Relaxed structures from a DFT study of these cases:
- an O dangling bond (backed by one Si) with added CH3 near the interface of SiO2 on Si(001)
- an O dangling bond (backed by one Si) near the interface of SiO2 on Si(001)

They can include metastable forms and reference structures, such as a clean host or a free molecule. Learned potentials proposed many of the starting structures, and made any amorphous part.

A periodic cell (CH8O86Si166), relaxed in r2SCAN:
261
Lattice="12.1738 0 0 0 12.1738 0 -0.3008 0.1299 29.8115" pbc="T T T"
O 5.977 6.07 0.096
Si 9.361 11.259 0.097
O 3.816 1.397 0.202
Si 2.461 8.955 0.383
Si 2.267 0.927 0.527
O 10.423 10.101 0.462
Si 4.488 5.552 0.63
Si 11.725 7.687 0.62
Si 7.117 10.572 0.62
Si 5.292 1.929 0.695
Si 11.912 3.918 0.717
Si 7.462 6.616 0.674
Si 9.564 3.291 0.882
O 9.879 0.315 0.998
Si 2.329 10.987 1.667
Si 3.521 7.347 1.806
Si 6.119 0.087 1.917
Si 1.12 2.441 1.933
Si 7.207 8.595 1.923
Si 10.911 9.444 1.909
Si 8.417 4.968 2.032
Si 12.104 5.877 1.969
Si 4.825 3.742 2.068
Si 9.666 1.403 2.207
Si 4.178 11.568 3.137
Si 1.768 6.651 3.245
Si 5.326 8.018 3.229
Si 0.52 10.427 3.15
Si 2.919 3.148 3.306
Si 9.044 9.104 3.319
Si 7.81 0.699 3.425
Si 11.587 1.792 3.436
Si 6.646 4.291 3.407
Si 10.252 5.564 3.377
Si 1.129 8.56 4.531
Si 3.549 1.229 4.553
Si 5.995 6.191 4.633
Si 4.755 9.813 4.619
Si 10.882 3.688 4.684
Si 2.367 4.929 4.711
Si 9.657 7.355 4.749
Si 8.447 10.972 4.66
Si -0.042 12.12 4.711
Si 7.209 2.49 4.783
Si 1.784 0.621 6.009
Si 5.334 1.845 6.013
Si 0.525 4.319 6.038
Si 4.204 5.542 6.03
Si 7.804 6.75 6.049
Si 11.526 7.984 6.009
Si 2.933 9.168 5.963
Si 6.598 10.381 6.002
Si 10.266 11.57 6.036
Si 9.069 3.086 6.07
Si 5.989 0.033 7.371
Si 9.674 1.242 7.389
Si 1.148 2.468 7.359
Si 4.78 3.69 7.373
Si 8.433 4.918 7.404
Si -0.069 6.149 7.382
Si 3.57 7.368 7.37
Si 7.209 8.574 7.401
Si 10.884 9.77 7.408
Si 2.362 10.978 7.373
Si 7.827 0.654 8.725
Si 11.499 1.872 8.734
Si 2.96 3.094 8.733
Si 6.604 4.288 8.75
Si 10.273 5.539 8.74
Si 1.756 6.741 8.74
Si 0.534 10.409 8.749
Si 4.176 11.587 8.741
Si 5.392 7.955 8.76
Si 9.047 9.162 8.763
Si -0.071 0.069 10.108
Si 3.566 1.262 10.085
Si 7.238 2.476 10.106
Si 10.901 3.709 10.096
Si 2.376 4.915 10.105
Si 5.991 6.111 10.125
Si 9.642 7.324 10.127
Si 1.127 8.565 10.086
Si 4.79 9.782 10.113
Si 8.439 11.015 10.094
Si 5.396 1.863 11.44
Si 2.951 9.154 11.438
Si 10.263 11.646 11.449
Si 1.749 0.678 11.474
Si 9.068 3.121 11.459
Si 0.569 4.295 11.464
Si 4.174 5.513 11.514
Si 7.82 6.7 11.499
Si 11.482 7.947 11.452
Si 6.616 10.415 11.459
Si 6.003 0.071 12.826
Si 9.688 1.317 12.818
Si 4.812 3.656 12.844
Si -0.029 6.122 12.803
Si 7.196 8.569 12.785
Si 10.835 9.789 12.765
Si 2.335 10.98 12.764
Si 1.188 2.501 12.884
Si 8.454 4.887 12.907
Si 3.537 7.366 12.851
Si 8.996 9.22 14.122
Si 0.502 10.348 14.088
Si 4.144 11.572 14.126
Si 7.84 0.77 14.161
Si 11.502 1.925 14.213
Si 10.36 5.539 14.181
Si 1.739 6.714 14.246
Si 5.381 8 14.163
Si 3.05 3.031 14.277
Si 6.589 4.248 14.267
Si 9.73 7.426 15.442
Si 8.373 11.088 15.442
Si -0.092 12.176 15.424
Si 5.983 6.181 15.482
Si 4.777 9.804 15.548
Si 3.595 1.124 15.619
Si 10.934 3.745 15.634
Si 2.509 4.908 15.597
Si 1.054 8.566 15.553
Si 7.173 2.428 15.743
Si 7.945 6.619 16.648
Si 10.287 11.457 16.726
Si 1.787 0.121 16.812
Si 2.834 9.365 16.817
Si 6.438 10.959 16.778
Si 8.911 3.594 16.897
Si 0.69 4.35 16.933
Si 11.265 8.482 16.899
Si 5.553 1.096 16.974
Si 4.311 5.59 17.005
O 8.316 5.104 17.154
O 10.741 9.977 17.264
O 2.33 10.836 17.321
O 0.431 5.804 17.622
H 4.803 4.359 17.696
H 10.042 0.171 17.895
O 7.828 7.665 17.895
O 1.288 0.777 18.217
O 1.025 3.361 18.191
O 3.056 8.425 18.151
O 6.862 10.191 18.18
O 9.278 3.151 18.434
O 11.383 7.874 18.413
Si 4.123 7.3 18.656
Si 6.999 8.701 18.808
Si 11.77 6.385 18.876
Si 1.592 2.118 19.049
O 5.513 8.092 18.962
O 10.43 5.513 19.06
Si 4.63 1.422 19.164
O 3.204 2.241 19.23
Si 9.697 4.188 19.619
O 4.379 12.08 19.73
O 3.719 6.644 20.093
O 5.636 2.2 20.172
O 0.518 6.398 20.189
O 7.808 8.83 20.198
O 8.408 4.669 20.439
O 0.796 1.998 20.457
O 10.764 3.432 20.532
H 2.27 10.915 20.512
O 6.059 5.719 20.813
O 8.004 1.476 21.042
Si 3.566 11.404 20.976
O 10.596 0.873 21.118
O 8.718 11.151 21.102
Si 11.541 2.199 21.189
Si 4.677 6.364 21.376
Si 6.562 2.048 21.49
Si 7.268 4.938 21.53
Si 8.169 9.688 21.516
Si 9.11 0.447 21.621
O 4.434 10.199 21.611
Si 0.619 6.904 21.712
O 1.828 7.96 21.905
O 3.351 0.355 22.131
O 6.756 3.519 22.132
O 11.398 7.604 22.119
O 5.058 7.724 22.158
O 3.991 5.265 22.346
O 9.305 9.019 22.42
O 6.842 9.75 22.421
H 0.96 9.765 22.487
O 5.859 1.073 22.592
O 0.817 5.585 22.631
Si 5.317 9.26 22.572
O 11.769 2.619 22.736
O 7.779 5.847 22.772
C 1.712 9.052 22.823
H 2.67 9.55 22.877
O 3.902 2.686 23.134
O 9.015 0.539 23.238
Si 4.329 1.133 23.155
O 9.978 4.572 23.21
Si 10.417 8.214 23.229
Si 3.882 4.226 23.579
H 1.458 8.703 23.818
Si 10.99 3.489 23.858
Si 8.954 5.645 23.863
O 9.725 7.041 24.11
Si 1.083 5.25 24.184
O 4.979 9.423 24.162
O 2.47 4.464 24.324
O 11.245 9.157 24.257
O 11.261 0.208 24.469
O 4.215 0.433 24.621
Si 9.816 0.921 24.578
O -0.09 4.28 24.75
O 5.051 4.491 24.678
O 10.073 2.506 24.751
O 1.664 11.975 24.93
O 1.112 6.628 25.022
O 4.807 7.039 25.098
O 8.391 5.101 25.266
Si 5.427 8.497 25.422
O 7.053 8.492 25.592
Si 0.198 12.145 25.604
Si 3.066 12.26 25.711
Si 4.948 5.614 25.843
O 9.008 0.428 25.865
Si 11.155 9.372 25.867
O 9.569 9.428 26.144
O -0.251 10.741 26.319
Si 1.101 7.347 26.473
O 2.244 8.497 26.471
O 0.307 1.31 26.55
O 11.851 8.115 26.64
Si 8.042 9.259 26.63
O 2.902 1.375 26.688
Si 7.745 5.073 26.739
O 6.28 5.752 26.738
O 3.293 10.983 26.671
O 3.678 5.263 26.759
O 4.8 8.957 26.848
O 7.42 10.744 26.826
O 7.446 3.552 27.177
Si 3.305 9.464 27.22
Si 8.247 12.091 27.174
Si 1.561 1.915 27.433
O 1.764 3.534 27.595
O 1.377 6.187 27.586
O 7.249 1.036 27.754
Si 2.482 4.994 27.802
O 8.728 5.872 27.755
O 8.124 8.458 28.029
O 9.311 11.736 28.34
Si 7.276 2.518 28.398
Si 8.726 7.148 28.79
O 3.001 9.384 28.809
O 1.282 1.199 28.862
H -0.162 4.285 29.118
O 5.887 2.624 29.239
H 6.022 10.488 29.192
O 8.557 2.797 29.337
O 3.162 5.144 29.267
O 10.259 7.435 29.308
O 0.664 8.463 29.796

A periodic cell (CH8O86Si166), relaxed in r2SCAN:
261
Lattice="12.1738 0 0 0 12.1738 0 -0.3008 0.1299 29.8115" pbc="T T T"
O 5.984 6.062 0.098
Si 9.375 11.246 0.106
O 3.82 1.379 0.216
Si 2.47 8.945 0.383
Si 2.268 0.917 0.533
O 10.429 10.081 0.469
Si 4.495 5.544 0.636
Si 11.738 7.668 0.627
Si 7.128 10.564 0.625
Si 5.295 1.909 0.712
Si 11.92 3.903 0.725
Si 7.472 6.614 0.662
Si 9.571 3.277 0.885
O 9.896 0.296 1.014
Si 2.334 10.974 1.671
Si 3.53 7.339 1.812
Si 6.125 0.069 1.93
Si 1.125 2.429 1.944
Si 7.216 8.585 1.926
Si 10.919 9.425 1.916
Si 8.426 4.962 2.027
Si 12.115 5.862 1.979
Si 4.832 3.732 2.073
Si 9.674 1.39 2.215
Si 4.182 11.552 3.145
Si 5.337 8.007 3.234
Si 0.526 10.411 3.157
Si 2.927 3.136 3.314
Si 1.779 6.639 3.253
Si 9.052 9.09 3.326
Si 7.818 0.686 3.434
Si 11.593 1.781 3.447
Si 6.657 4.282 3.408
Si 10.259 5.551 3.382
Si 1.136 8.546 4.539
Si 3.556 1.216 4.56
Si 6.004 6.178 4.639
Si 4.762 9.799 4.628
Si 10.888 3.677 4.692
Si 2.376 4.916 4.72
Si 8.455 10.958 4.668
Si -0.036 12.106 4.718
Si 7.217 2.48 4.787
Si 9.664 7.34 4.756
Si 1.791 0.606 6.017
Si 5.343 1.833 6.019
Si 0.532 4.306 6.046
Si 4.213 5.527 6.038
Si 11.533 7.969 6.017
Si 2.94 9.152 5.972
Si 6.606 10.367 6.01
Si 10.274 11.555 6.045
Si 9.076 3.072 6.079
Si 7.812 6.736 6.057
Si 9.681 1.228 7.397
Si 1.154 2.454 7.367
Si 4.787 3.676 7.382
Si 8.44 4.904 7.413
Si -0.063 6.136 7.391
Si 3.577 7.352 7.379
Si 7.216 8.559 7.409
Si 10.891 9.755 7.417
Si 2.369 10.963 7.381
Si 5.997 12.194 7.379
Si 7.834 0.639 8.735
Si 11.506 1.857 8.744
Si 2.967 3.078 8.742
Si 4.183 11.572 8.749
Si 6.611 4.273 8.76
Si 10.28 5.524 8.75
Si 1.763 6.726 8.75
Si 5.399 7.939 8.769
Si 9.054 9.146 8.772
Si 0.542 10.393 8.758
Si -0.063 0.053 10.118
Si 3.572 1.245 10.094
Si 7.245 2.46 10.117
Si 10.908 3.694 10.107
Si 2.381 4.9 10.115
Si 5.998 6.095 10.135
Si 9.649 7.308 10.137
Si 1.133 8.55 10.097
Si 4.796 9.766 10.12
Si 8.446 10.999 10.103
Si 5.403 1.846 11.448
Si 2.958 9.142 11.448
Si 1.755 0.662 11.486
Si 9.075 3.104 11.471
Si 0.576 4.279 11.478
Si 4.178 5.499 11.523
Si 7.827 6.683 11.511
Si 11.488 7.929 11.464
Si 6.622 10.397 11.467
Si 10.271 11.627 11.459
Si 9.697 1.299 12.826
Si -0.025 6.104 12.818
Si 7.203 8.552 12.797
Si 10.842 9.77 12.777
Si 2.343 10.965 12.777
Si 6.008 12.225 12.833
Si 1.194 2.484 12.898
Si 4.816 3.64 12.85
Si 8.461 4.87 12.921
Si 3.542 7.353 12.859
Si 9.004 9.199 14.135
Si 0.509 10.329 14.101
Si 4.151 11.56 14.141
Si 7.847 0.745 14.163
Si 11.508 1.905 14.227
Si 10.368 5.514 14.202
Si 5.384 7.986 14.172
Si 3.058 3.017 14.29
Si 6.59 4.233 14.273
Si 1.746 6.702 14.257
Si -0.084 12.155 15.438
Si 5.984 6.167 15.49
Si 9.735 7.404 15.459
Si 8.383 11.068 15.454
Si 3.603 1.112 15.639
Si 2.517 4.897 15.605
Si 1.06 8.55 15.571
Si 4.786 9.791 15.56
Si 7.173 2.403 15.734
Si 10.94 3.716 15.658
Si 7.945 6.593 16.657
Si 10.296 11.435 16.742
Si 1.793 0.11 16.828
Si 2.843 9.357 16.829
Si 6.45 10.938 16.794
Si 8.898 3.558 16.899
Si 0.707 4.327 16.944
Si 11.269 8.459 16.918
Si 5.568 1.083 16.988
Si 4.315 5.578 17.02
O 8.293 5.067 17.138
O 10.749 9.956 17.287
O 2.343 10.827 17.343
O 0.428 5.779 17.632
H 4.806 4.346 17.712
H 10.05 0.15 17.909
O 7.832 7.624 17.917
O 1.283 0.768 18.229
O 1.084 3.352 18.201
O 3.067 8.42 18.167
O 6.882 10.16 18.189
O 9.219 3.107 18.444
O 11.38 7.842 18.431
Si 4.131 7.289 18.673
Si 7.013 8.673 18.826
Si 11.721 6.331 18.867
O 10.371 5.465 18.977
O 5.522 8.075 18.985
Si 1.611 2.098 19.071
Si 4.692 1.437 19.194
O 3.224 2.178 19.271
Si 9.655 4.161 19.607
O 4.556 12.101 19.816
O 3.7 6.661 20.118
O 5.673 2.271 20.186
O 0.398 6.278 20.223
O 7.828 8.803 20.213
O 8.388 4.678 20.439
H 2.297 11.229 20.385
O 0.79 2.009 20.467
O 10.743 3.429 20.519
H 2.075 9.16 20.571
O 6.036 5.718 20.849
Si 3.593 11.496 20.991
O 10.601 0.869 21.125
O 8.021 1.479 21.051
H 0.401 9.294 21.129
O 8.726 11.138 21.095
Si 11.531 2.208 21.193
Si 4.657 6.373 21.404
C 1.432 9.106 21.445
Si 6.589 2.069 21.507
Si 7.266 4.95 21.549
Si 8.133 9.695 21.526
Si 9.116 0.433 21.624
O 4.262 10.184 21.659
Si 0.44 6.746 21.762
O 11.174 7.399 22.104
O 1.592 7.83 22.057
O 3.38 0.419 22.164
O 6.791 3.529 22.171
O 5.031 7.743 22.167
H 1.707 9.866 22.173
O 6.748 9.821 22.336
O 3.965 5.288 22.384
O 9.225 9.034 22.497
O 5.892 1.089 22.606
Si 5.243 9.289 22.571
O 11.743 2.638 22.737
O 0.745 5.461 22.679
O 7.785 5.867 22.78
O 9.015 0.5 23.241
Si 4.372 1.164 23.194
O 3.952 2.714 23.17
Si 10.345 8.171 23.247
O 9.994 4.615 23.259
Si 3.888 4.247 23.618
Si 10.975 3.49 23.882
Si 8.928 5.652 23.903
Si 1.067 5.196 24.238
O 9.643 7.066 24.209
O 11.307 9.088 24.187
O 4.971 9.447 24.172
O 11.284 0.24 24.444
O 2.47 4.437 24.364
Si 9.82 0.91 24.572
O 4.258 0.451 24.652
O 10.029 2.502 24.735
O 5.06 4.523 24.708
O -0.094 4.217 24.818
O 1.697 12.019 24.903
O 1.1 6.594 25.031
O 4.819 7.061 25.115
O 8.343 5.064 25.277
Si 5.436 8.522 25.425
O 7.063 8.507 25.57
Si 0.226 12.158 25.571
Si 3.085 12.272 25.717
Si 11.192 9.36 25.796
O 9.045 0.409 25.875
Si 4.953 5.643 25.873
O 9.598 9.446 26.054
O -0.214 10.73 26.242
Si 1.108 7.343 26.464
O 2.264 8.479 26.465
O 0.323 1.302 26.55
O 11.863 8.123 26.618
Si 8.087 9.255 26.589
O 2.917 1.379 26.705
O 3.275 10.983 26.669
Si 7.729 5.059 26.762
O 3.675 5.29 26.777
O 6.279 5.771 26.778
O 7.457 10.73 26.828
O 4.815 8.982 26.854
O 7.413 3.542 27.198
Si 3.308 9.463 27.216
Si 8.277 12.078 27.18
Si 1.569 1.916 27.439
O 1.769 3.537 27.598
O 1.371 6.193 27.597
O 7.269 1.019 27.754
Si 2.478 5.002 27.813
O 8.742 5.838 27.765
O 8.2 8.439 27.977
Si 7.279 2.495 28.41
O 9.335 11.728 28.353
Si 8.75 7.132 28.777
O 3.001 9.379 28.807
O 1.285 1.204 28.869
H -0.151 4.272 29.128
H 6.037 10.478 29.195
O 5.894 2.589 29.256
O 8.566 2.78 29.34
O 3.159 5.14 29.279
O 10.277 7.405 29.315
O 0.673 8.449 29.804

A periodic cell (CH8O86Si166), relaxed in r2SCAN:
261
Lattice="12.1738 0 0 0 12.1738 0 -0.3008 0.1299 29.8115" pbc="T T T"
O 5.981 6.061 0.08
Si 9.372 11.246 0.088
O 3.817 1.378 0.198
Si 2.467 8.944 0.365
Si 2.265 0.916 0.515
O 10.426 10.08 0.451
Si 4.492 5.543 0.618
Si 7.469 6.613 0.644
Si 11.735 7.667 0.609
Si 7.125 10.563 0.607
Si 5.292 1.908 0.694
Si 11.917 3.903 0.707
Si 9.568 3.276 0.867
O 9.893 0.296 0.995
Si 2.331 10.973 1.653
Si 3.527 7.338 1.794
Si 6.122 0.069 1.912
Si 1.122 2.428 1.925
Si 7.213 8.584 1.908
Si 10.915 9.425 1.898
Si 8.423 4.961 2.009
Si 12.112 5.861 1.961
Si 4.829 3.731 2.055
Si 9.671 1.39 2.197
Si 0.523 10.411 3.139
Si 4.178 11.552 3.127
Si 1.776 6.638 3.235
Si 5.333 8.006 3.216
Si 2.924 3.136 3.296
Si 9.049 9.089 3.308
Si 7.815 0.685 3.416
Si 11.59 1.78 3.429
Si 6.654 4.282 3.389
Si 10.256 5.55 3.364
Si 3.553 1.215 4.542
Si 1.133 8.545 4.521
Si 6.001 6.177 4.621
Si 4.759 9.798 4.609
Si 10.885 3.676 4.674
Si 2.373 4.915 4.702
Si 9.661 7.34 4.738
Si 8.452 10.957 4.65
Si -0.039 12.105 4.7
Si 7.214 2.48 4.769
Si 1.788 0.606 5.999
Si 5.34 1.833 6.001
Si 0.529 4.306 6.028
Si 4.21 5.527 6.02
Si 7.809 6.735 6.039
Si 11.53 7.969 5.999
Si 2.938 9.152 5.954
Si 6.603 10.367 5.992
Si 10.271 11.555 6.027
Si 9.073 3.071 6.061
Si 1.151 2.453 7.349
Si 9.678 1.227 7.379
Si 4.785 3.675 7.364
Si 8.437 4.903 7.395
Si -0.066 6.135 7.373
Si 3.574 7.351 7.361
Si 7.213 8.559 7.391
Si 10.888 9.754 7.399
Si 2.366 10.963 7.363
Si 5.994 12.194 7.361
Si 7.831 0.638 8.717
Si 11.503 1.857 8.726
Si 2.964 3.078 8.723
Si 6.608 4.273 8.742
Si 10.277 5.523 8.732
Si 1.76 6.726 8.732
Si 0.539 10.392 8.74
Si 4.18 11.572 8.731
Si 5.396 7.939 8.751
Si 9.051 9.146 8.754
Si -0.066 0.052 10.1
Si 3.569 1.245 10.076
Si 7.242 2.459 10.098
Si 10.905 3.693 10.089
Si 2.378 4.899 10.097
Si 5.995 6.095 10.117
Si 9.646 7.308 10.119
Si 1.13 8.549 10.079
Si 4.793 9.766 10.102
Si 8.443 10.999 10.085
Si 5.4 1.846 11.431
Si 11.485 7.928 11.446
Si 2.955 9.141 11.43
Si 6.619 10.396 11.449
Si 10.268 11.627 11.441
Si 1.752 0.662 11.468
Si 9.072 3.104 11.453
Si 0.573 4.278 11.46
Si 4.176 5.498 11.505
Si 7.824 6.682 11.493
Si 9.694 1.298 12.809
Si 4.813 3.639 12.832
Si -0.028 6.104 12.8
Si 3.539 7.352 12.841
Si 7.199 8.551 12.779
Si 10.839 9.77 12.759
Si 2.34 10.964 12.759
Si 6.005 12.225 12.816
Si 1.191 2.484 12.88
Si 8.458 4.869 12.903
Si 7.844 0.745 14.145
Si 9.001 9.198 14.118
Si 0.506 10.328 14.083
Si 4.148 11.559 14.123
Si 11.505 1.904 14.209
Si 10.365 5.514 14.184
Si 1.743 6.702 14.239
Si 5.381 7.986 14.154
Si 3.055 3.016 14.272
Si 6.587 4.233 14.255
Si 9.732 7.404 15.441
Si 8.38 11.068 15.436
Si -0.087 12.155 15.419
Si 5.981 6.166 15.472
Si 4.783 9.791 15.543
Si 3.6 1.112 15.621
Si 10.937 3.716 15.64
Si 2.514 4.897 15.587
Si 1.057 8.55 15.553
Si 7.171 2.403 15.716
Si 7.942 6.593 16.64
Si 10.293 11.435 16.724
Si 1.79 0.11 16.81
Si 2.84 9.356 16.811
Si 6.447 10.938 16.777
Si 8.896 3.558 16.881
Si 0.704 4.327 16.927
Si 11.266 8.459 16.9
Si 5.565 1.083 16.971
Si 4.312 5.577 17.002
O 8.291 5.066 17.12
O 10.746 9.956 17.269
O 2.34 10.827 17.325
O 0.424 5.779 17.614
H 4.802 4.346 17.695
H 10.047 0.15 17.891
O 7.829 7.624 17.899
O 3.063 8.42 18.15
O 1.279 0.768 18.211
O 1.081 3.352 18.184
O 6.878 10.159 18.171
O 9.217 3.107 18.426
O 11.378 7.842 18.414
Si 4.127 7.289 18.655
Si 11.719 6.331 18.85
Si 7.01 8.672 18.808
O 10.369 5.465 18.961
O 5.519 8.075 18.967
Si 1.607 2.098 19.053
Si 4.689 1.436 19.176
O 3.22 2.178 19.253
Si 9.652 4.161 19.589
O 4.551 12.101 19.797
O 3.696 6.661 20.1
O 5.669 2.27 20.168
O 0.397 6.278 20.205
O 7.824 8.802 20.195
O 0.787 2.008 20.449
O 8.385 4.677 20.421
H 2.293 11.228 20.368
O 10.74 3.429 20.502
H 2.075 9.16 20.559
O 6.033 5.717 20.831
O 8.017 1.478 21.033
Si 3.59 11.496 20.973
O 10.598 0.868 21.107
H 0.402 9.295 21.118
O 8.723 11.138 21.077
Si 11.527 2.207 21.175
Si 4.653 6.373 21.387
C 1.433 9.104 21.433
Si 6.586 2.068 21.489
Si 7.262 4.95 21.531
Si 8.13 9.694 21.508
Si 9.113 0.433 21.606
O 4.26 10.185 21.641
Si 0.438 6.745 21.745
O 1.591 7.827 22.042
O 3.377 0.418 22.146
O 11.172 7.399 22.085
O 5.028 7.743 22.149
O 6.787 3.529 22.153
H 1.708 9.863 22.163
O 6.746 9.82 22.32
O 3.961 5.288 22.366
O 9.223 9.033 22.478
O 5.888 1.088 22.588
Si 5.24 9.289 22.553
O 11.74 2.637 22.72
O 0.741 5.459 22.661
O 7.782 5.866 22.761
O 9.012 0.499 23.223
Si 4.369 1.164 23.176
O 3.949 2.713 23.151
O 9.99 4.613 23.241
Si 10.343 8.171 23.229
Si 3.884 4.246 23.6
Si 10.972 3.489 23.864
Si 8.925 5.651 23.885
Si 1.063 5.194 24.22
O 9.641 7.065 24.19
O 11.304 9.088 24.169
O 4.968 9.446 24.154
O 2.466 4.436 24.346
O 11.281 0.239 24.426
O 4.255 0.45 24.634
Si 9.817 0.909 24.554
O 10.025 2.501 24.717
O 5.057 4.522 24.69
O -0.098 4.216 24.8
O 1.694 12.018 24.885
O 1.096 6.593 25.013
O 4.817 7.06 25.097
O 8.34 5.064 25.259
Si 5.434 8.521 25.407
O 7.061 8.506 25.552
Si 0.223 12.157 25.553
Si 3.082 12.271 25.699
Si 11.19 9.36 25.778
O 9.042 0.408 25.856
Si 4.95 5.643 25.855
O 9.595 9.445 26.036
O -0.217 10.729 26.224
Si 1.105 7.342 26.446
O 2.261 8.478 26.446
O 0.319 1.301 26.532
O 11.86 8.122 26.6
Si 8.084 9.254 26.571
O 2.914 1.378 26.687
Si 7.726 5.058 26.744
O 3.272 10.982 26.651
O 3.672 5.29 26.759
O 6.276 5.77 26.76
O 4.812 8.981 26.836
O 7.454 10.729 26.81
O 7.411 3.541 27.18
Si 3.305 9.462 27.198
Si 8.273 12.077 27.162
Si 1.566 1.915 27.42
O 1.766 3.537 27.579
O 1.368 6.192 27.578
O 7.266 1.018 27.736
O 8.738 5.837 27.747
Si 2.475 5.001 27.795
O 8.197 8.438 27.959
O 9.332 11.727 28.335
Si 7.276 2.494 28.391
Si 8.747 7.132 28.759
O 2.998 9.379 28.788
O 1.282 1.204 28.851
H -0.154 4.271 29.11
O 5.891 2.588 29.237
H 6.034 10.477 29.177
O 8.563 2.779 29.321
O 3.156 5.139 29.261
O 10.274 7.404 29.297
O 0.669 8.448 29.786
